Relaxed structures from a DFT study of these cases:
- the reaction O-H* + Ru(tmm)(CO)3 → O-Ru(CO)3(tmm·H)* (Ru(tmm)(CO)3 = tricarbonyl(trimethylenemethane)ruthenium) at a full inhibitor layer of aniline (bound by aniline + OH* → C6H6N* + H2O; 2.7 per nm²), less one molecule per cell, on amorphous TiO2 with 4.1 OH per nm²
- tricarbonyl(trimethylenemethane)ruthenium adsorbed on a full inhibitor layer of aniline (bound by aniline + OH* → C6H6N* + H2O; 2.7 per nm²), less one molecule per cell, on amorphous TiO2 with 4.1 OH per nm²
- the reaction Ru(tmm)(CO)3 → Ru(tmm)(CO)2* + CO (Ru(tmm)(CO)3 = tricarbonyl(trimethylenemethane)ruthenium) at a full inhibitor layer of aniline (bound by aniline + OH* → C6H6N* + H2O; 2.7 per nm²), less one molecule per cell, on amorphous TiO2 with 4.1 OH per nm²
- the reaction [C6H6N]* + Ru(tmm)(CO)3 → [C6H6N]Ru(tmm)(CO)2* + CO (Ru(tmm)(CO)3 = tricarbonyl(trimethylenemethane)ruthenium) at a full inhibitor layer of aniline (bound by aniline + OH* → C6H6N* + H2O; 2.7 per nm²), less one molecule per cell, on amorphous TiO2 with 4.1 OH per nm²
- the reaction [C6H6N]* + Ru(tmm)(CO)3 → [C6H6N]Ru(tmm)(CO)2* + CO (Ru(tmm)(CO)3 = tricarbonyl(trimethylenemethane)ruthenium) at a full inhibitor layer of aniline (bound by aniline + OH* → C6H6N* + H2O; 2.7 per nm²) on amorphous TiO2 with 4.1 OH per nm²
- the reaction O-H* + Ru(tmm)(CO)3 → O-Ru(CO)3(tmm·H)* (Ru(tmm)(CO)3 = tricarbonyl(trimethylenemethane)ruthenium) at a full inhibitor layer of aniline (bound by aniline + OH* → C6H6N* + H2O; 2.7 per nm²) on amorphous TiO2 with 4.1 OH per nm²
- tricarbonyl(trimethylenemethane)ruthenium adsorbed on a full inhibitor layer of aniline (bound by aniline + OH* → C6H6N* + H2O; 2.7 per nm²) on amorphous TiO2 with 4.1 OH per nm²
- the reaction Ru(tmm)(CO)3 → Ru(tmm)(CO)2* + CO (Ru(tmm)(CO)3 = tricarbonyl(trimethylenemethane)ruthenium) at a full inhibitor layer of aniline (bound by aniline + OH* → C6H6N* + H2O; 2.7 per nm²) on amorphous TiO2 with 4.1 OH per nm²

They can include metastable forms and reference structures, such as a clean host or a free molecule. Learned potentials proposed many of the starting structures, and made any amorphous part.

A slab (C31H32N4O74RuTi36), relaxed in r2SCAN+rVV10 with the first 47 atoms held:
178
Lattice="13 0 0 -6.5 11.2583 0 0 0 30" pbc="T T F"
O 7.145 3.862 6
O -3.152 5.491 6.403
O 4.19 3.112 6.476
O 3.922 0.177 6.751
Ti 8.773 4.061 6.781
O -2.293 8.465 6.923
O 9.6 2.466 7.042
Ti 5.65 3.967 7.07
Ti -2.344 6.75 7.475
Ti 3.905 1.723 7.724
O 5.365 5.664 7.66
Ti -2.189 10.043 7.885
O -0.652 6.258 7.987
Ti 9.406 1.253 8.396
O 8.118 4.448 8.43
O 4.618 8.38 8.356
O 4.009 11.092 8.418
O 5.609 2.754 8.466
O 7.615 0.843 8.588
O 2.293 1.978 8.579
O -0.467 9.516 8.633
O -3.709 9.711 8.83
Ti 5.281 6.845 9.042
O 4.681 0.531 9.054
O -3.212 6.684 9.059
O 7.301 7.459 9.077
O 1.489 4.777 9.332
O 6.505 10.214 9.357
Ti 4.756 9.804 9.48
Ti 6.247 1.338 9.596
Ti 8.244 5.801 9.605
Ti 0.101 5.889 9.558
Ti -5.105 9.102 9.731
O 9.809 2.031 9.945
O 3.756 6.204 9.909
Ti 1.299 1.832 10.098
Ti 0.307 9.35 10.187
O 2.165 9.78 10.227
O -0.526 1.768 10.281
O 6.402 5.481 10.282
O 0.693 7.411 10.531
Ti 2.87 4.807 10.566
O -1.097 5.112 10.661
O 4.293 3.589 10.766
O 5.373 8.192 10.752
O -0.17 11.157 10.923
O 1.778 0.325 10.963
O 6.797 2.59 11.064
Ti 10.989 1.423 11.198
O 8.916 5.053 11.162
O 1.804 3.094 11.321
O -1.352 8.967 11.349
O 4.395 10.732 11.269
Ti 5.802 4.26 11.441
O -4.418 8.695 11.415
Ti -2.442 4.949 11.848
Ti 2.672 10.141 11.96
O 1.949 5.509 12.11
O 8.796 0.728 12.172
O 10.704 3.049 12.163
O 4.664 5.602 12.326
Ti 1.53 7.313 12.286
O 3.138 8.139 12.325
Ti -2.883 8.556 12.303
Ti 5.08 7.516 12.374
O -2.402 6.761 12.544
O 0.955 9.347 12.452
Ti 2.168 0.098 12.735
Ti 7.473 1.863 12.665
Ti -0.747 10.399 12.674
O -2.709 10.534 12.755
O 6.805 6.965 12.996
O 11.965 1.193 13.118
Ti 1.86 3.445 13.187
O 6.277 3.916 13.329
O 6.247 0.789 13.427
O 2.204 1.688 13.534
O 5.499 8.974 13.487
O -5.546 10.349 13.619
O -2.202 4.745 13.808
Ti -1.477 2.992 13.897
O 0.248 3.67 13.937
O 0.546 6.943 13.881
H 0.282 6.015 13.993
O -3.752 8.182 14.043
Ti 7.311 8.328 14.038
O 3.517 10.449 14.013
Ti 5.462 10.817 13.95
O 8.359 2.675 14.101
Ti 4.724 5.004 14.152
O -1.008 9.373 14.199
O 3.207 4.061 14.252
Ti -2.888 6.447 14.437
O 4.272 6.75 14.54
H 7.163 0.364 14.785
Ti 7.443 4.234 15.019
O 8.567 5.61 15.011
H 0.872 1.858 15.346
O 7.919 0.332 15.411
O 10.716 2.367 15.379
Ti -0.26 8.257 15.388
O -1.589 6.894 15.527
O 5.866 4.919 15.633
O 1.52 8.807 15.561
Ti 2.765 10.054 15.644
O 6.735 7.93 15.691
Ti 8.984 1.913 15.813
N 5.837 11.002 15.795
Ti 4.984 7.437 16.098
H -3.084 9.11 16.206
H 5.471 10.141 16.216
C 0.795 1.591 16.388
O 4.112 8.969 16.4
O 8.011 3.221 16.503
C 0.034 0.474 16.742
H 2.075 3.169 17.047
N 9.633 0.338 17.112
N -0.627 8.923 17.171
H 10.629 0.414 17.311
C 1.483 2.311 17.349
C -3.039 9.039 17.286
H 6.945 0.32 17.506
H -5.153 9.049 17.517
H 5.04 5.486 17.592
N 4.608 6.404 17.67
H 0.196 9.053 17.753
C -1.788 8.964 17.92
C -4.204 9.029 18.034
C -0.009 0.091 18.094
H -1.349 2.621 18.243
C -2.017 4.694 18.198
C 7.531 0.294 18.414
C 8.931 0.278 18.354
H 9.821 2.873 18.35
C 10.819 3.29 18.428
H 0.148 4.597 18.375
H 5.939 10.456 18.374
H 8.874 5.098 18.469
C -0.729 5.212 18.538
H -0.579 6.286 18.519
C -3.126 5.498 18.594
H -3.028 6.575 18.578
H 3.347 8.579 18.585
C 1.421 1.937 18.689
C 3.715 6.465 18.734
C 0.676 0.82 19.053
C 3.101 7.668 19.114
H 3.886 4.368 19.187
C -1.751 8.923 19.324
H 1.951 2.506 19.442
C -4.159 8.99 19.424
H 10.737 0.259 19.521
C 3.406 5.303 19.461
C 9.654 0.246 19.554
C 6.886 0.292 19.646
H 5.803 0.316 19.668
H -0.791 8.855 19.826
H -5.075 8.986 20.003
H 0.637 0.511 20.09
C -2.925 8.952 20.063
C 2.206 7.698 20.173
Ru -1.979 4.523 20.277
C 2.514 5.346 20.521
H 1.762 8.647 20.457
C 8.998 0.232 20.774
C 7.609 0.259 20.83
C 1.902 6.541 20.884
H 2.299 4.439 21.075
H -2.873 8.919 21.144
C -0.684 3.435 21.156
C 9.475 3.863 21.193
C -1.692 6.035 21.409
H 9.58 0.215 21.688
O 0.091 2.777 21.687
O 8.529 3.488 21.717
H 1.212 6.574 21.716
H 7.099 0.266 21.785
O -1.476 6.916 22.11

A slab (C31H32N4O74RuTi36), relaxed in r2SCAN+rVV10 with the first 47 atoms held:
178
Lattice="13 0 0 -6.5 11.2583 0 0 0 30" pbc="T T F"
O 7.145 3.862 6
O -3.152 5.491 6.403
O 4.19 3.112 6.476
O 3.922 0.177 6.751
Ti 8.773 4.061 6.781
O -2.293 8.465 6.923
O 9.6 2.466 7.042
Ti 5.65 3.967 7.07
Ti -2.344 6.75 7.475
Ti 3.905 1.723 7.724
O 5.365 5.664 7.66
Ti -2.189 10.043 7.885
O -0.652 6.258 7.987
Ti 9.406 1.253 8.396
O 8.118 4.448 8.43
O 4.618 8.38 8.356
O 4.009 11.092 8.418
O 5.609 2.754 8.466
O 7.615 0.843 8.588
O 2.293 1.978 8.579
O -0.467 9.516 8.633
O -3.709 9.711 8.83
Ti 5.281 6.845 9.042
O 4.681 0.531 9.054
O -3.212 6.684 9.059
O 7.301 7.459 9.077
O 1.489 4.777 9.332
O 6.505 10.214 9.357
Ti 4.756 9.804 9.48
Ti 6.247 1.338 9.596
Ti 8.244 5.801 9.605
Ti 0.101 5.889 9.558
Ti -5.105 9.102 9.731
O 9.809 2.031 9.945
O 3.756 6.204 9.909
Ti 1.299 1.832 10.098
Ti 0.307 9.35 10.187
O 2.165 9.78 10.227
O -0.526 1.768 10.281
O 6.402 5.481 10.282
O 0.693 7.411 10.531
Ti 2.87 4.807 10.566
O -1.097 5.112 10.661
O 4.293 3.589 10.766
O 5.373 8.192 10.752
O -0.17 11.157 10.923
O 1.778 0.325 10.963
O 6.789 2.589 11.056
Ti 10.989 1.421 11.197
O 8.918 5.05 11.161
O 1.809 3.091 11.322
O -1.363 8.969 11.325
O 4.393 10.729 11.268
Ti 5.801 4.262 11.444
O -4.406 8.697 11.413
Ti -2.442 4.948 11.849
Ti 2.668 10.145 11.962
O 1.957 5.512 12.106
O 8.781 0.723 12.157
O 10.715 3.044 12.163
Ti 1.523 7.309 12.289
O 3.136 8.135 12.344
Ti -2.87 8.559 12.309
O 4.675 5.612 12.351
Ti 5.07 7.524 12.372
O 0.947 9.346 12.447
O -2.403 6.759 12.547
Ti 2.152 0.089 12.733
Ti 7.448 1.848 12.657
Ti -0.756 10.4 12.659
O -2.717 10.551 12.739
O 6.805 6.975 12.993
O 11.963 1.182 13.131
Ti 1.858 3.432 13.187
O 6.29 3.9 13.315
O 6.224 0.775 13.432
O 2.16 1.673 13.547
O 5.475 8.957 13.531
O -5.56 10.325 13.608
O -2.217 4.737 13.809
Ti -1.473 2.99 13.899
O 0.242 3.695 13.92
O 0.518 6.913 13.861
H 0.26 5.981 13.964
O -3.765 8.177 14.045
Ti 7.313 8.325 14.037
O 3.503 10.476 14.013
Ti 5.457 10.816 13.982
O 8.357 2.64 14.078
O -1.075 9.307 14.13
O 3.22 4.028 14.237
Ti 4.731 4.983 14.174
Ti -2.897 6.442 14.439
O 4.244 6.697 14.629
H 7.103 0.342 14.848
Ti 7.457 4.205 15.004
O 8.56 5.606 15.013
H 0.86 1.89 15.358
O 10.72 2.363 15.384
Ti -0.288 8.252 15.354
O 7.873 0.309 15.451
O -1.606 6.875 15.546
O 1.489 8.788 15.488
O 5.892 4.853 15.631
Ti 2.742 10.039 15.631
O 6.752 7.931 15.716
Ti 8.991 1.87 15.781
N 5.852 11.028 15.823
Ti 5.026 7.461 16.114
H -3.065 9.345 16.12
H 5.498 10.172 16.261
C 0.667 1.725 16.405
O 4.088 8.977 16.369
O 8.069 3.197 16.489
C -0.073 0.599 16.776
H 2.28 6.806 16.857
N 9.618 0.342 17.097
H 1.755 3.449 17.052
N -0.647 8.974 17.114
C -3.048 9.226 17.198
H 10.608 0.378 17.331
C 1.184 2.581 17.362
H -5.156 9.447 17.406
H 9.264 5.12 17.549
H 0.172 9.095 17.705
N 4.747 6.54 17.773
C -1.818 9.033 17.846
C 2.331 6.534 17.908
C -4.221 9.3 17.929
H 7.255 1.318 17.959
C 12.764 0.326 18.145
H 5.561 6.105 18.201
H 0.2 6.471 18.153
C 2.378 11.186 18.25
H 9.785 2.871 18.385
C 9.57 5.526 18.504
C 3.588 6.351 18.509
H 5.748 10.68 18.454
C 7.665 0.537 18.587
C 1.165 6.344 18.636
H -3.349 6.604 18.574
C 0.987 2.325 18.717
O 6.014 3.511 18.755
H 3.776 9.637 18.784
C 0.288 1.186 19.099
C 2.87 10.159 19.066
C -1.811 8.908 19.245
C 10.074 3.312 19.33
C 6.949 3.905 19.286
C -4.205 9.198 19.317
C -2.639 4.712 19.371
H 1.392 3.001 19.46
C 6.995 0.168 19.744
H -0.867 8.738 19.75
C 3.632 5.965 19.858
H -5.125 9.271 19.883
H 6.061 0.657 19.993
H 10.567 2.651 20.033
C 1.219 5.973 19.976
C -2.991 9 19.968
H 0.155 0.954 20.15
Ru 8.466 4.585 20.235
C 2.191 9.793 20.222
H 4.595 5.817 20.334
H 0.305 5.817 20.534
C 2.46 5.783 20.577
C 1.012 10.437 20.575
C -2.435 5.24 20.685
H -2.337 6.312 20.801
H 2.587 8.993 20.837
C 7.6 6.15 20.909
H -2.965 8.911 21.049
O 7.093 7.084 21.339
H -1.937 4.622 21.423
H 0.488 10.16 21.481
H 2.519 5.486 21.619
C 8.214 3.485 21.778
O 8.096 2.805 22.691

A slab (C24H26N4O71Ti36), relaxed in r2SCAN+rVV10 with the first 47 atoms held:
161
Lattice="13 0 0 -6.5 11.2583 0 0 0 30" pbc="T T F"
O 7.145 3.862 6
O -3.152 5.491 6.403
O 4.19 3.112 6.476
O 3.922 0.177 6.751
Ti 8.773 4.061 6.781
O -2.293 8.465 6.923
O 9.6 2.466 7.042
Ti 5.65 3.967 7.07
Ti -2.344 6.75 7.475
Ti 3.905 1.723 7.724
O 5.365 5.664 7.66
Ti -2.189 10.043 7.885
O -0.652 6.258 7.987
Ti 9.406 1.253 8.396
O 8.118 4.448 8.43
O 4.618 8.38 8.356
O 4.009 11.092 8.418
O 5.609 2.754 8.466
O 7.615 0.843 8.588
O 2.293 1.978 8.579
O -0.467 9.516 8.633
O -3.709 9.711 8.83
Ti 5.281 6.845 9.042
O 4.681 0.531 9.054
O -3.212 6.684 9.059
O 7.301 7.459 9.077
O 1.489 4.777 9.332
O 6.505 10.214 9.357
Ti 4.756 9.804 9.48
Ti 6.247 1.338 9.596
Ti 8.244 5.801 9.605
Ti 0.101 5.889 9.558
Ti -5.105 9.102 9.731
O 9.809 2.031 9.945
O 3.756 6.204 9.909
Ti 1.299 1.832 10.098
Ti 0.307 9.35 10.187
O 2.165 9.78 10.227
O -0.526 1.768 10.281
O 6.402 5.481 10.282
O 0.693 7.411 10.531
Ti 2.87 4.807 10.566
O -1.097 5.112 10.661
O 4.293 3.589 10.766
O 5.373 8.192 10.752
O -0.17 11.157 10.923
O 1.778 0.325 10.963
O 6.796 2.588 11.065
Ti 10.988 1.422 11.198
O 8.91 5.049 11.161
O 1.805 3.09 11.327
O 4.398 10.729 11.272
Ti 5.804 4.258 11.44
O -4.415 8.695 11.412
O -1.349 8.966 11.35
Ti -2.447 4.946 11.841
Ti 2.671 10.141 11.96
O 1.951 5.512 12.106
O 8.797 0.729 12.17
O 10.7 3.048 12.157
O 4.67 5.6 12.329
Ti 1.533 7.313 12.285
O 3.142 8.139 12.327
Ti -2.881 8.56 12.301
Ti 5.082 7.514 12.374
O -2.408 6.761 12.535
O 0.957 9.347 12.454
Ti 2.168 0.098 12.735
Ti 7.471 1.86 12.665
Ti -0.744 10.395 12.682
O -2.709 10.538 12.751
O 6.81 6.97 12.993
O 11.955 1.197 13.118
Ti 1.855 3.429 13.194
O 6.283 3.911 13.33
O 6.251 0.787 13.433
O 5.491 8.967 13.497
O 2.18 1.678 13.558
O -5.552 10.341 13.596
O -2.218 4.741 13.796
Ti -1.483 2.994 13.895
O 0.239 3.674 13.939
O 0.561 6.949 13.887
Ti 5.46 10.815 13.942
H 0.294 6.022 13.999
O -3.747 8.187 14.044
Ti 7.316 8.333 14.035
O 3.508 10.454 14.018
O 8.364 2.669 14.103
O 3.21 4.05 14.244
Ti 4.729 4.992 14.152
O -1.012 9.375 14.2
Ti -2.893 6.445 14.424
O 4.278 6.735 14.548
H 7.151 0.363 14.824
Ti 7.448 4.231 15.027
O 8.558 5.614 15.002
O 7.91 0.335 15.444
O 10.728 2.394 15.398
Ti -0.272 8.245 15.393
H 0.713 2.017 15.486
O -1.576 6.861 15.502
O 5.867 4.907 15.638
O 1.492 8.832 15.596
Ti 2.768 10.053 15.65
O 6.752 7.944 15.695
Ti 8.99 1.915 15.803
N 5.865 10.993 15.776
Ti 5.004 7.436 16.092
H 5.51 10.112 16.164
O 4.116 8.96 16.382
C 0.792 1.58 16.468
O 8.044 3.227 16.509
H -3.247 8.765 16.475
C 0.138 0.373 16.733
N 9.701 0.347 17.079
H 10.705 0.436 17.216
H 2.053 3.131 17.215
N -0.685 8.821 17.197
C 1.556 2.195 17.444
C -3.077 8.554 17.524
H 7.06 0.044 17.594
H 5.037 5.495 17.607
N 4.664 6.437 17.694
H 0.155 9.002 17.741
H 7.865 8.189 17.933
C -1.769 8.601 18.032
C -6.226 11.055 18.008
H 6.284 10.11 18.22
C 9.065 0.308 18.351
C -4.142 8.255 18.359
C 7.679 0.147 18.476
C 1.69 1.618 18.704
C 3.738 6.541 18.727
H 3.689 8.691 18.743
C 1.049 0.414 18.978
H 3.579 4.414 19.002
C 3.283 7.787 19.179
C 3.224 5.385 19.335
H 10.909 0.584 19.42
C -1.579 8.4 19.409
C 9.836 0.453 19.511
H 2.296 2.097 19.464
C 7.088 0.141 19.733
C -3.942 8.038 19.718
H 6.014 0.014 19.807
H -0.57 8.43 19.808
H -5.337 11.199 19.945
C 2.329 7.867 20.182
C -2.655 8.128 20.239
C 2.27 5.475 20.337
H 8.22 7.8 20.363
H 2.002 8.846 20.517
C 9.234 0.444 20.76
H 1.88 4.567 20.784
C 1.809 6.715 20.764
C 7.857 0.291 20.881
H -2.483 7.965 21.297
H 1.062 6.782 21.546
H 9.848 0.562 21.645
H 7.39 0.288 21.858

A slab (C24H26N4O71Ti36), relaxed in r2SCAN+rVV10 with the first 47 atoms held:
161
Lattice="13 0 0 -6.5 11.2583 0 0 0 30" pbc="T T F"
O 7.145 3.862 6
O -3.152 5.491 6.403
O 4.19 3.112 6.476
O 3.922 0.177 6.751
Ti 8.773 4.061 6.781
O -2.293 8.465 6.923
O 9.6 2.466 7.042
Ti 5.65 3.967 7.07
Ti -2.344 6.75 7.475
Ti 3.905 1.723 7.724
O 5.365 5.664 7.66
Ti -2.189 10.043 7.885
O -0.652 6.258 7.987
Ti 9.406 1.253 8.396
O 8.118 4.448 8.43
O 4.618 8.38 8.356
O 4.009 11.092 8.418
O 5.609 2.754 8.466
O 7.615 0.843 8.588
O 2.293 1.978 8.579
O -0.467 9.516 8.633
O -3.709 9.711 8.83
Ti 5.281 6.845 9.042
O 4.681 0.531 9.054
O -3.212 6.684 9.059
O 7.301 7.459 9.077
O 1.489 4.777 9.332
O 6.505 10.214 9.357
Ti 4.756 9.804 9.48
Ti 6.247 1.338 9.596
Ti 8.244 5.801 9.605
Ti 0.101 5.889 9.558
Ti -5.105 9.102 9.731
O 9.809 2.031 9.945
O 3.756 6.204 9.909
Ti 1.299 1.832 10.098
Ti 0.307 9.35 10.187
O 2.165 9.78 10.227
O -0.526 1.768 10.281
O 6.402 5.481 10.282
O 0.693 7.411 10.531
Ti 2.87 4.807 10.566
O -1.097 5.112 10.661
O 4.293 3.589 10.766
O 5.373 8.192 10.752
O -0.17 11.157 10.923
O 1.778 0.325 10.963
O 6.787 2.569 11.067
Ti 10.989 1.426 11.2
O 8.904 5.048 11.162
O 1.807 3.085 11.336
O -1.378 8.977 11.287
O 4.396 10.726 11.284
Ti 5.812 4.249 11.433
O -4.371 8.727 11.409
Ti -2.451 4.955 11.84
Ti 2.662 10.144 11.957
O 1.956 5.522 12.101
O 8.776 0.734 12.156
O 10.689 3.053 12.152
O 4.687 5.587 12.344
Ti 1.51 7.302 12.3
O 3.125 8.14 12.343
Ti -2.841 8.581 12.331
Ti 5.057 7.507 12.366
O 0.938 9.357 12.439
O -2.425 6.768 12.542
Ti -0.748 10.413 12.631
Ti 2.138 0.072 12.728
Ti 7.454 1.852 12.686
O -2.706 10.602 12.727
O 6.796 6.979 12.992
O 11.94 1.197 13.114
Ti 1.84 3.385 13.205
O 6.322 3.877 13.309
O 6.273 0.738 13.478
O 5.426 8.93 13.549
O -5.597 10.29 13.549
O 2.102 1.638 13.581
O -2.239 4.747 13.795
Ti -1.489 2.994 13.888
O 0.225 3.689 13.941
O 0.506 6.92 13.873
Ti 5.44 10.794 13.92
H 0.288 5.982 13.999
O -1.162 9.181 13.982
O 3.463 10.5 14.023
O 8.356 2.604 14.147
O -3.798 8.164 14.067
Ti 7.282 8.31 14.067
O 3.233 3.984 14.212
Ti 4.733 4.95 14.159
Ti -2.927 6.441 14.425
O 4.238 6.665 14.587
H 7.111 0.405 14.962
Ti 7.464 4.189 15.028
O 8.538 5.616 15.001
Ti -0.424 8.27 15.344
O 10.735 2.419 15.397
O 1.345 8.9 15.47
O 7.831 0.357 15.627
O 5.875 4.789 15.632
O -1.627 6.846 15.572
Ti 2.695 10.052 15.62
H 0.489 2.14 15.655
O 6.686 7.892 15.733
N 5.911 10.949 15.741
Ti 9.009 1.907 15.861
Ti 4.939 7.439 16.101
H 5.537 10.083 16.141
O 3.994 8.947 16.355
C 0.85 1.522 16.463
O 8.092 3.243 16.549
C 0.364 0.22 16.609
H 10.861 0.507 16.842
N -0.998 9.259 16.909
H -0.52 10.159 16.887
N 9.863 0.35 16.984
H 2.143 3.045 17.229
H 2.214 7.516 17.285
C 1.783 2.03 17.353
N 4.58 6.353 17.638
H -2.622 7.259 17.614
C -5.669 10.695 17.676
H 5.319 5.686 17.841
H 6.967 9.68 17.794
C 2.21 6.718 18.017
H 1.33 10.178 18.004
C -1.643 9.104 18.124
C 9.649 0.032 18.347
C 3.404 6.036 18.302
C 2.248 1.245 18.403
H 0.12 6.921 18.435
C -2.461 7.993 18.391
C -4.735 11.207 18.561
C 1.032 6.378 18.664
C 2.056 10.515 18.739
H 11.441 1.019 19.008
H -0.847 10.926 18.954
H 2.98 1.642 19.096
C -1.46 10.051 19.148
C 10.583 0.428 19.311
C 3.371 5.008 19.258
H -4.374 10.583 19.368
H 4.287 4.475 19.492
C 1.007 5.355 19.608
C -3.042 7.833 19.639
H -3.669 6.967 19.82
C 2.186 4.678 19.9
H 0.082 5.093 20.105
C 1.907 10.13 20.065
H 1.066 9.507 20.342
C -2.031 9.871 20.397
C 10.423 0.045 20.634
H 2.185 3.881 20.633
C -2.825 8.758 20.657
C 2.838 10.523 21.018
H -1.857 10.609 21.171
H 11.16 0.351 21.367
H -3.273 8.617 21.633
H 2.725 10.212 22.049

A slab (C31H32N4O74RuTi36), relaxed in r2SCAN+rVV10 with the first 47 atoms held:
178
Lattice="13 0 0 -6.5 11.2583 0 0 0 30" pbc="T T F"
O 7.145 3.862 6
O -3.152 5.491 6.403
O 4.19 3.112 6.476
O 3.922 0.177 6.751
Ti 8.773 4.061 6.781
O -2.293 8.465 6.923
O 9.6 2.466 7.042
Ti 5.65 3.967 7.07
Ti -2.344 6.75 7.475
Ti 3.905 1.723 7.724
O 5.365 5.664 7.66
Ti -2.189 10.043 7.885
O -0.652 6.258 7.987
Ti 9.406 1.253 8.396
O 8.118 4.448 8.43
O 4.618 8.38 8.356
O 4.009 11.092 8.418
O 5.609 2.754 8.466
O 7.615 0.843 8.588
O 2.293 1.978 8.579
O -0.467 9.516 8.633
O -3.709 9.711 8.83
Ti 5.281 6.845 9.042
O 4.681 0.531 9.054
O -3.212 6.684 9.059
O 7.301 7.459 9.077
O 1.489 4.777 9.332
O 6.505 10.214 9.357
Ti 4.756 9.804 9.48
Ti 6.247 1.338 9.596
Ti 8.244 5.801 9.605
Ti 0.101 5.889 9.558
Ti -5.105 9.102 9.731
O 9.809 2.031 9.945
O 3.756 6.204 9.909
Ti 1.299 1.832 10.098
Ti 0.307 9.35 10.187
O 2.165 9.78 10.227
O -0.526 1.768 10.281
O 6.402 5.481 10.282
O 0.693 7.411 10.531
Ti 2.87 4.807 10.566
O -1.097 5.112 10.661
O 4.293 3.589 10.766
O 5.373 8.192 10.752
O -0.17 11.157 10.923
O 1.778 0.325 10.963
O 6.781 2.547 11.114
Ti 10.983 1.435 11.199
O 8.878 5.027 11.155
O 1.812 3.082 11.341
O -1.394 8.977 11.261
O 4.391 10.739 11.263
Ti 5.83 4.219 11.42
O -4.373 8.801 11.431
Ti -2.47 4.962 11.818
Ti 2.651 10.197 11.952
O 10.674 3.064 12.139
O 1.968 5.52 12.099
O 8.772 0.771 12.16
Ti 1.505 7.298 12.292
O 3.115 8.114 12.336
Ti -2.811 8.606 12.337
O 4.704 5.579 12.351
Ti 5.043 7.506 12.351
O 0.925 9.359 12.429
O -2.496 6.773 12.51
Ti -0.719 10.448 12.64
Ti 2.135 0.053 12.723
O -2.685 10.647 12.734
Ti 7.472 1.885 12.808
O 6.788 6.964 13
O 11.931 1.218 13.112
Ti 1.852 3.369 13.205
O 6.324 3.847 13.331
O 6.305 0.716 13.514
O 5.428 8.926 13.518
O 2.075 1.621 13.584
O -5.619 10.308 13.591
O -2.243 4.769 13.757
O 0.458 6.831 13.843
Ti -1.471 3.027 13.86
O 0.242 3.732 13.927
H 0.21 5.892 13.896
O -1.24 9.101 13.92
O 3.479 10.456 13.869
Ti 5.431 10.81 13.902
Ti 4.747 4.936 14.143
O -3.843 8.152 14.081
Ti 7.257 8.314 14.052
O 3.262 3.954 14.213
O 8.348 2.59 14.293
Ti -2.998 6.429 14.4
O 4.187 6.649 14.624
Ti 7.447 4.13 15.069
O 8.532 5.553 15.066
Ti -0.452 8.175 15.244
O 1.296 8.871 15.216
O 10.822 2.559 15.422
Ti 2.673 9.933 15.433
O -1.696 6.804 15.544
O 5.844 4.793 15.641
O 6.629 7.902 15.727
N 5.782 11.048 15.742
H 0.32 2.279 15.907
O 8.573 0.285 16.075
H 5.313 2.213 16.136
H 2.395 6.091 16.063
Ti 4.904 7.451 16.082
Ti 9.254 1.947 16.193
H 5.334 10.232 16.174
O 3.98 9.009 16.293
C 0.31 0.235 16.581
C 0.765 1.557 16.577
H 6.516 1.012 16.686
O 7.961 3.258 16.706
H 0.123 5.404 16.683
N -0.818 9.064 16.938
C 5.616 1.562 16.956
H -0.261 9.916 16.957
H 4.805 0.834 17.091
C 2.138 5.986 17.111
H 2.09 2.993 17.445
C 1.766 1.958 17.453
H 4.59 3.971 17.547
C 0.852 5.601 17.463
H 7.063 9.552 17.475
C -5.602 10.582 17.475
H -2.416 7.035 17.687
N 10.217 1.546 17.837
N 4.395 6.617 17.759
H 11.066 2.108 17.865
C 3.109 6.233 18.102
O 7.573 6.885 18.106
C 7.51 5.751 18.187
C -1.392 8.861 18.178
C 2.337 1.048 18.338
C 5.728 2.294 18.251
H 1.937 10.836 18.286
C -4.595 10.984 18.337
C 5.089 3.536 18.402
C -2.216 7.76 18.465
H 4.965 6.789 18.582
C 10.338 0.493 18.731
Ru 7.364 3.884 18.668
C 0.492 5.445 18.798
C 2.841 10.769 18.876
H 3.114 1.365 19.026
H -4.148 10.261 19.009
H -0.502 10.626 19.018
H 7.263 1.009 19.062
H -0.515 5.153 19.066
C -1.143 9.776 19.218
C 6.62 1.854 19.264
C 9.167 3.731 19.339
H 12.293 1.1 19.4
H 4.708 3.854 19.367
C 2.735 6.058 19.445
C 11.503 0.363 19.508
C -2.75 7.599 19.734
C 3.018 9.695 19.735
C 1.446 5.672 19.784
H 2.237 8.945 19.808
O 10.152 3.748 19.914
H -3.369 6.733 19.941
H 3.47 6.245 20.224
H 6.35 1.967 20.309
C 6.842 4.432 20.357
C 5.171 10.546 20.364
C -1.69 9.61 20.478
C 4.184 9.571 20.483
H 1.184 5.553 20.829
C -2.504 8.516 20.752
H 6.091 10.463 20.933
H 4.317 8.736 21.16
H -1.472 10.337 21.254
O 6.518 4.784 21.396
H -2.929 8.375 21.738
